Relaxed surfaces of Zr2Se3 (C2/m)

Miller indices refer to the conventional cell with roughly a = 6.5 Å, b = 11.3 Å, c = 6.7 Å, beta = 109.2°. A slab's termination, or an adsorbate's site, needn't be the most stable one. Unless it was free, the lattice is the bulk crystal's, which may come from another functional.

A (10-1) slab (24 Se and 16 Zr atoms), relaxed in RPBE with the first 20 atoms held:
40
Lattice="7.7576 0 0 0 11.3841 0 0 0 23.2734" pbc="T T F"
Se 5.729 1.933 10.212
Se 5.729 9.451 10.212
Zr 3.738 0 10.281
Zr 7.617 0 10.281
Se 1.747 1.933 10.35
Zr 3.738 3.735 10.281
Se 1.769 5.692 10.264
Se 5.707 5.692 10.298
Zr 3.738 7.65 10.281
Se 1.747 9.451 10.35
Se 7.598 3.759 12.924
Se 7.598 7.625 12.924
Se 3.638 0 12.976
Se 7.576 0 13.009
Zr 5.607 1.958 12.993
Zr 1.728 5.692 12.993
Zr 5.607 5.692 12.993
Zr 5.607 9.427 12.993
Se 3.616 3.759 13.062
Se 3.616 7.625 13.062
Se 0.009 3.901 7.032
Se 0.009 7.483 7.032
Se 3.868 3.755 7.374
Se 3.868 7.629 7.374
Se 3.63 0 7.498
Se 7.742 0 7.54
Zr 1.941 5.692 7.744
Zr 5.694 5.692 7.738
Zr 1.822 2.007 7.777
Zr 1.822 9.377 7.777
Zr 3.651 0 15.535
Zr 7.404 0 15.529
Zr 7.522 3.685 15.497
Zr 7.522 7.699 15.497
Se 1.602 5.692 15.734
Se 5.715 5.692 15.776
Se 5.477 1.937 15.899
Se 5.477 9.447 15.899
Se 1.578 1.791 16.241
Se 1.578 9.593 16.241

A (10-1) slab with H added as an adsorbate (1 H, 24 Se and 16 Zr atoms), relaxed in RPBE with the first 20 atoms held:
41
Lattice="7.7576 0 0 0 11.3841 0 0 0 23.2734" pbc="T T F"
Se 0.009 3.901 5.782
Se 0.009 7.483 5.782
Se 3.868 3.755 6.124
Se 3.868 7.629 6.124
Se 3.63 0 6.248
Se 7.742 0 6.29
Zr 1.822 2.007 6.527
Zr 1.941 5.692 6.494
Zr 5.694 5.692 6.488
Zr 1.822 9.377 6.527
Zr 3.738 0 9.031
Zr 7.617 0 9.031
Se 5.729 1.933 8.962
Zr 3.738 3.735 9.031
Se 1.769 5.692 9.014
Se 5.707 5.692 9.048
Zr 3.738 7.65 9.031
Se 5.729 9.451 8.962
Se 1.747 1.933 9.1
Se 1.747 9.451 9.1
Se 7.488 3.795 11.514
Se 7.488 7.588 11.514
Zr 5.344 5.691 11.65
Se 3.501 0 11.687
Se 7.524 0 11.718
Zr 5.477 1.937 11.722
Zr 5.478 9.447 11.725
Se 3.483 3.683 11.839
Zr 1.78 5.692 11.765
Se 3.483 7.7 11.839
Zr 7.388 3.728 14.096
Zr 7.386 7.653 14.095
Zr 7.292 0.001 14.239
Se 5.571 5.69 14.445
Se 1.473 5.691 14.467
Zr 3.453 11.378 14.504
Se 5.382 1.941 14.591
Se 5.384 9.44 14.596
Se 1.409 1.837 14.911
Se 1.407 9.544 14.915
H 3.781 0.012 16.332

A (10-1) slab with H added as an adsorbate (1 H, 24 Se and 16 Zr atoms), relaxed in RPBE with the first 20 atoms held:
41
Lattice="7.7576 0 0 0 11.3841 0 0 0 23.2734" pbc="T T F"
Se 0.009 3.901 5.782
Se 0.009 7.483 5.782
Se 3.868 3.755 6.124
Se 3.868 7.629 6.124
Se 3.63 0 6.248
Se 7.742 0 6.29
Zr 1.822 2.007 6.527
Zr 1.941 5.692 6.494
Zr 5.694 5.692 6.488
Zr 1.822 9.377 6.527
Zr 3.738 0 9.031
Zr 7.617 0 9.031
Se 5.729 1.933 8.962
Zr 3.738 3.735 9.031
Se 1.769 5.692 9.014
Se 5.707 5.692 9.048
Zr 3.738 7.65 9.031
Se 5.729 9.451 8.962
Se 1.747 1.933 9.1
Se 1.747 9.451 9.1
Se 3.484 0 11.65
Se 7.448 3.865 11.557
Se 7.448 7.518 11.557
Se 7.624 0 11.709
Zr 5.194 5.691 11.735
Zr 5.534 1.844 11.758
Se 3.462 3.494 11.757
Zr 1.947 5.692 11.835
Se 3.462 7.89 11.757
Zr 5.534 9.539 11.757
H 3.587 5.694 12.832
Zr 7.415 3.689 14.124
Zr 7.415 7.702 14.124
Zr 3.56 0.003 14.21
Zr 7.337 0.004 14.219
Se 1.481 5.695 14.51
Se 5.636 5.695 14.538
Se 5.404 1.928 14.617
Se 5.405 9.462 14.618
Se 1.489 1.812 14.922
Se 1.49 9.578 14.921

A (10-1) slab with Cl added as an adsorbate (1 Cl, 24 Se and 16 Zr atoms), relaxed in RPBE with the first 20 atoms held:
41
Lattice="7.7576 0 0 0 11.3841 0 0 0 23.2734" pbc="T T F"
Se 0.009 3.901 5.782
Se 0.009 7.483 5.782
Se 3.868 3.755 6.124
Se 3.868 7.629 6.124
Se 3.63 0 6.248
Se 7.742 0 6.29
Zr 1.822 2.007 6.527
Zr 1.941 5.692 6.494
Zr 5.694 5.692 6.488
Zr 1.822 9.377 6.527
Zr 3.738 0 9.031
Zr 7.617 0 9.031
Se 5.729 1.933 8.962
Zr 3.738 3.735 9.031
Se 1.769 5.692 9.014
Se 5.707 5.692 9.048
Zr 3.738 7.65 9.031
Se 5.729 9.451 8.962
Se 1.747 1.933 9.1
Se 1.747 9.451 9.1
Se 7.504 3.809 11.491
Se 7.504 7.575 11.491
Zr 5.341 5.692 11.644
Se 7.523 0 11.701
Zr 5.494 1.963 11.696
Zr 1.81 5.692 11.748
Zr 5.494 9.421 11.696
Se 3.546 0 11.763
Se 3.49 3.677 11.839
Se 3.49 7.707 11.839
Zr 7.409 3.75 14.068
Zr 7.409 7.634 14.068
Zr 7.316 0 14.216
Se 5.581 5.692 14.434
Se 1.499 5.692 14.459
Se 5.422 1.957 14.556
Se 5.422 9.427 14.556
Zr 3.491 0 14.654
Se 1.437 1.863 14.806
Se 1.437 9.521 14.807
Cl 3.688 0.001 17.04

A (10-1) slab (24 Se and 16 Zr atoms), relaxed in RPBE with the first 20 atoms held:
40
Lattice="7.7576 0 0 0 11.3841 0 0 0 23.2734" pbc="T T F"
Se 0.009 3.901 5.782
Se 0.009 7.483 5.782
Se 3.868 3.755 6.124
Se 3.868 7.629 6.124
Se 3.63 0 6.248
Se 7.742 0 6.29
Zr 1.822 2.007 6.527
Zr 1.941 5.692 6.494
Zr 5.694 5.692 6.488
Zr 1.822 9.377 6.527
Zr 3.738 0 9.031
Zr 7.617 0 9.031
Se 5.729 1.933 8.962
Zr 3.738 3.735 9.031
Se 1.769 5.692 9.014
Se 5.707 5.692 9.048
Zr 3.738 7.65 9.031
Se 5.729 9.451 8.962
Se 1.747 1.933 9.1
Se 1.747 9.451 9.1
Se 7.49 3.793 11.517
Se 7.49 7.591 11.517
Se 3.484 0 11.657
Se 7.54 0 11.704
Zr 5.351 5.692 11.656
Zr 5.492 1.927 11.759
Se 3.49 3.688 11.84
Zr 1.779 5.692 11.77
Se 3.49 7.696 11.84
Zr 5.492 9.457 11.759
Zr 7.397 3.694 14.1
Zr 7.397 7.69 14.1
Zr 3.537 0 14.216
Zr 7.309 0 14.212
Se 1.474 5.692 14.452
Se 5.605 5.692 14.454
Se 5.382 1.926 14.619
Se 5.382 9.458 14.62
Se 1.46 1.805 14.912
Se 1.46 9.579 14.913

A (10-1) slab with N added as an adsorbate (1 N, 24 Se and 16 Zr atoms), relaxed in RPBE with the first 20 atoms held:
41
Lattice="7.7576 0 0 0 11.3841 0 0 0 23.2734" pbc="T T F"
Se 0.009 3.901 5.782
Se 0.009 7.483 5.782
Se 3.868 3.755 6.124
Se 3.868 7.629 6.124
Se 3.63 0 6.248
Se 7.742 0 6.29
Zr 1.822 2.007 6.527
Zr 1.941 5.692 6.494
Zr 5.694 5.692 6.488
Zr 1.822 9.377 6.527
Zr 3.738 0 9.031
Zr 7.617 0 9.031
Se 5.729 1.933 8.962
Zr 3.738 3.735 9.031
Se 1.769 5.692 9.014
Se 5.707 5.692 9.048
Zr 3.738 7.65 9.031
Se 5.729 9.451 8.962
Se 1.747 1.933 9.1
Se 1.747 9.451 9.1
Se 7.547 3.797 11.512
Se 7.547 7.588 11.512
Zr 5.38 5.692 11.633
Zr 5.505 1.892 11.697
Zr 1.897 5.692 11.683
Zr 5.505 9.492 11.697
Se 3.497 0 11.751
Se 3.537 3.673 11.803
Se 3.537 7.711 11.803
Se 7.49 0 11.865
Zr 7.605 3.728 14.091
Zr 7.605 7.656 14.091
Se 5.377 2.337 14.365
Se 1.664 5.692 14.429
Se 5.782 5.692 14.439
Se 5.377 9.047 14.365
Zr 3.666 0 14.615
Zr 6.921 0 14.664
Se 1.322 1.743 15.146
Se 1.322 9.641 15.146
N 5.212 0 15.764

A (10-1) slab with N added as an adsorbate (1 N, 24 Se and 16 Zr atoms), relaxed in RPBE with the first 20 atoms held:
41
Lattice="7.7576 0 0 0 11.3841 0 0 0 23.2734" pbc="T T F"
Se 0.009 3.901 5.782
Se 0.009 7.483 5.782
Se 3.868 3.755 6.124
Se 3.868 7.629 6.124
Se 3.63 0 6.248
Se 7.742 0 6.29
Zr 1.822 2.007 6.527
Zr 1.941 5.692 6.494
Zr 5.694 5.692 6.488
Zr 1.822 9.377 6.527
Zr 3.738 0 9.031
Zr 7.617 0 9.031
Se 5.729 1.933 8.962
Zr 3.738 3.735 9.031
Se 1.769 5.692 9.014
Se 5.707 5.692 9.048
Zr 3.738 7.65 9.031
Se 5.729 9.451 8.962
Se 1.747 1.933 9.1
Se 1.747 9.451 9.1
Se 7.491 7.556 11.5
Se 7.451 3.834 11.56
Zr 5.283 5.713 11.629
Se 3.533 11.355 11.65
Zr 5.508 9.374 11.724
Se 7.513 0.003 11.761
Zr 5.497 1.954 11.768
Se 3.461 3.659 11.837
Zr 1.803 5.692 11.752
Se 3.457 7.731 11.848
Zr 7.199 3.88 14.136
Zr 7.374 7.625 14.072
Zr 3.363 11.365 14.205
Zr 7.624 0.185 14.36
N 1.787 1.175 14.549
Se 1.431 5.657 14.475
Se 5.437 5.777 14.461
Se 5.358 1.822 14.61
Se 5.553 9.575 14.581
Se 1.454 9.447 14.991
Se 0.882 2.171 15.886

A (001) slab (12 Se and 8 Zr atoms), relaxed in r2SCAN with the first 10 atoms held:
20
Lattice="6.5405 0 0 3.2703 5.6551 0 0 0 26.0828" pbc="T T F"
Zr 4.368 0 10.642
Zr 7.638 1.951 10.642
Zr 4.368 3.704 10.642
Se 2.221 0 12.23
Se 5.432 1.922 12.298
Se 2.162 3.733 12.298
Zr 0.012 0 13.785
Se 4.343 0 15.339
Se 1.132 1.922 15.272
Se 4.402 3.733 15.272
Zr 2.19 0 8.175
Se 6.388 0 9.032
Se 3.386 2.03 8.959
Se 6.656 3.625 8.959
Zr 2.19 0 16.96
Zr 5.473 1.9 16.963
Zr 2.203 3.755 16.963
Se 0.016 0 18.51
Se 3.296 1.88 18.53
Se 6.566 3.775 18.53

A (110) slab (18 Se and 12 Zr atoms), relaxed in r2SCAN with the first 12 atoms held:
30
Lattice="6.5326 0 0 1.0875 6.5601 0 0 0 30.3828" pbc="T T F"
Se 2.146 5.368 12.034
Se 3.268 1.716 12.924
Zr 1.072 3.314 13.359
Se 5.408 4.912 13.795
Se 6.529 1.26 14.685
Zr 4.278 2.782 15.136
Se 2.203 4.36 15.638
Zr 6.511 5.782 16.072
Se 3.199 0.645 16.505
Zr 1.123 2.222 17.007
Se 5.405 3.745 17.458
Se 6.526 0.093 18.349
Se 6.42 3.961 7.326
Se 2.29 6.497 8.336
Zr 4.375 4.954 8.449
Se 3.242 2.825 9.187
Zr 1.057 4.406 9.627
Se 5.571 6.079 10.419
Zr 2.161 1.008 10.68
Se 6.46 2.311 11.04
Zr 4.368 3.841 11.534
Zr 4.33 1.68 18.926
Se 2.102 3.277 19.169
Se 4.261 6.099 20.064
Zr 0.987 1.146 20.608
Se 5.6 2.953 21.059
Zr 3.157 3.944 21.346
Zr 4.516 0.756 21.938
Se 1.148 5.699 22.212
Se 2.404 1.982 22.958

A (13-1) slab (24 Se and 16 Zr atoms), relaxed in r2SCAN with the first 14 atoms held:
40
Lattice="7.6537 0 0 -2.0544 9.8427 0 0 0 27.4853" pbc="T T F"
Zr -0.188 6.663 12.146
Zr 1.772 3.345 12.2
Zr 5.599 3.345 12.2
Zr 3.733 0.026 12.253
Se -0.088 2.182 13.732
Se 5.521 5.529 13.733
Se 3.645 8.786 13.671
Se 3.633 2.299 13.814
Se 1.757 5.556 13.752
Se -0.288 8.903 13.753
Zr 5.599 1.216 15.232
Zr -0.188 4.422 15.339
Zr 1.678 7.74 15.285
Zr 5.505 7.74 15.285
Se 5.274 3.678 7.489
Se 5.613 7.719 7.582
Se 1.721 9.742 7.621
Zr 4.074 2.113 9.113
Zr 3.673 8.749 9.236
Zr 5.583 5.564 9.293
Zr -0.167 8.694 9.321
Se 1.856 1.197 10.507
Se -0.094 4.41 10.546
Se 3.617 4.423 10.586
Se 5.852 1.1 10.711
Se 1.825 7.553 10.659
Se 5.434 7.79 10.948
Se 1.843 3.295 16.537
Se 3.48 0.143 16.774
Se 5.452 3.532 16.826
Se -0.282 6.675 16.939
Se 3.661 6.662 16.9
Se 7.476 0.045 16.979
Zr 3.605 2.336 18.249
Zr -0.209 2.391 18.165
Zr 1.695 5.521 18.192
Zr 3.203 8.972 18.372
Se 5.556 1.343 19.864
Se 1.665 3.365 19.903
Se 2.004 7.407 19.996

A (130) slab (48 Se and 32 Zr atoms), relaxed in r2SCAN with the first 26 atoms held:
80
Lattice="11.324 0 0 3.7642 12.7554 0 0 0 27.8747" pbc="T T F"
Zr 5.676 1.667 12.328
Zr 9.483 1.657 12.272
Zr 7.558 8.045 12.328
Zr 11.365 8.035 12.272
Zr 1.868 1.676 12.384
Zr 3.75 8.054 12.384
Se 7.536 3.414 13.114
Se 11.38 3.48 13.101
Se 9.418 9.792 13.114
Se 13.263 9.858 13.101
Se 3.794 3.491 13.164
Se 5.676 9.869 13.164
Zr 9.45 5.133 13.937
Zr 11.332 11.511 13.937
Se 1.9 0.398 14.711
Se 3.782 6.776 14.711
Se 5.638 0.409 14.774
Se 9.482 0.475 14.76
Se 7.52 6.787 14.774
Se 11.364 6.853 14.76
Zr 3.826 2.213 15.491
Zr 11.342 2.222 15.547
Zr 5.708 8.59 15.491
Zr 13.224 8.6 15.547
Zr 7.535 2.232 15.603
Zr 9.417 8.61 15.603
Se 11.351 7.844 7.253
Zr 11.308 10.443 7.91
Se 9.403 12.25 7.932
Se 7.702 6.223 7.984
Se 13.199 12.229 8.017
Se 5.699 12.143 8.166
Se 3.617 5.888 8.302
Zr 5.713 7.236 9.22
Zr 7.495 0.944 9.295
Zr 9.485 7.68 9.274
Zr 13.126 7.664 9.33
Zr 11.422 0.844 9.411
Zr 3.741 0.911 9.405
Se 5.696 2.828 9.742
Se 9.451 2.683 9.756
Se 1.836 2.801 9.798
Se 3.864 9.222 9.801
Se 7.469 9.271 9.834
Se 11.308 9.587 10.212
Zr 3.771 4.408 10.66
Zr 5.649 11.161 10.71
Se 9.455 6.228 11.444
Se 1.858 6.197 11.54
Se 5.688 6.188 11.587
Se 11.32 12.594 11.557
Se 7.63 12.565 11.748
Se 15.004 12.516 11.768
Se 1.828 4.08 16.127
Se 5.779 4.129 16.106
Se 9.462 4.05 16.318
Se 7.601 10.448 16.335
Se 3.77 10.456 16.288
Se 11.328 10.417 16.43
Zr 3.81 5.484 17.165
Zr 5.687 12.237 17.215
Se 9.474 7.058 17.663
Se 13.313 7.373 18.041
Se 3.858 1.088 18.077
Se 11.322 1.061 18.133
Se 7.567 1.206 18.118
Se 5.594 7.423 18.074
Zr 1.953 2.978 18.469
Zr 5.596 3.045 18.464
Zr 7.656 8.981 18.545
Zr 9.523 2.945 18.579
Zr 11.298 8.964 18.601
Zr 3.745 9.409 18.655
Se 5.842 10.757 19.572
Se 3.759 4.502 19.709
Se 7.583 4.416 19.858
Se 11.379 4.395 19.943
Se 13.08 10.421 19.89
Zr 9.474 6.201 19.965
Se 9.431 8.801 20.622

A (021) slab (36 Se and 24 Zr atoms), relaxed in r2SCAN with the first 22 atoms held:
60
Lattice="8.5255 0 0 1.6846 12.9722 0 0 0 27.6114" pbc="T T F"
Zr 4.172 2.756 11.704
Zr 5.015 9.242 11.704
Se 6.805 3.487 12.025
Se 7.647 9.973 12.025
Se 3.278 5.037 12.766
Se 4.12 11.523 12.766
Zr 5.887 5.831 13.154
Zr 6.73 12.317 13.154
Se 7.585 0.088 13.371
Se 8.427 6.574 13.371
Zr 1.574 0.891 13.806
Zr 2.417 7.377 13.806
Se 4.09 1.694 14.24
Se 4.932 8.18 14.24
Zr 6.629 2.437 14.458
Zr 7.472 8.923 14.458
Se 0.713 3.231 14.845
Se 1.556 9.717 14.845
Se 5.712 4.781 15.586
Se 6.554 11.267 15.586
Zr 8.344 5.512 15.908
Zr 9.187 11.998 15.908
Se 9.077 10.671 7.442
Se 2.435 0.829 7.744
Se 3.094 7.502 7.836
Zr 8.512 0.026 8.087
Se 7.552 2.438 8.273
Zr 1.571 3.012 9.124
Se 4.123 3.815 9.091
Zr 2.62 9.747 9.077
Se 5.181 10.336 9.098
Se 9.119 5.44 9.68
Zr 7.659 11.181 9.746
Zr 6.606 4.52 9.765
Zr 3.146 6.176 10.014
Zr 4.113 12.612 10.209
Se 1.576 11.921 10.466
Se 5.052 0.495 10.603
Se 5.789 6.926 10.584
Se 1.541 2.024 11.441
Se 2.374 8.467 11.355
Se 3.292 12.73 16.171
Se 2.459 6.287 16.256
Se 6.623 1.287 17.008
Se 7.57 7.828 17.028
Se 3.258 2.832 17.145
Zr 0.72 2.142 17.402
Zr 1.688 8.578 17.597
Zr 6.753 10.234 17.846
Zr 5.7 3.573 17.866
Se 4.24 9.314 17.931
Se 8.178 4.418 18.514
Zr 2.214 5.007 18.534
Se 9.236 10.939 18.52
Zr 3.262 11.742 18.488
Se 5.807 12.316 19.338
Zr 3.162 1.755 19.524
Se 1.74 7.251 19.775
Se 0.714 0.952 19.867
Se 4.282 4.083 20.169
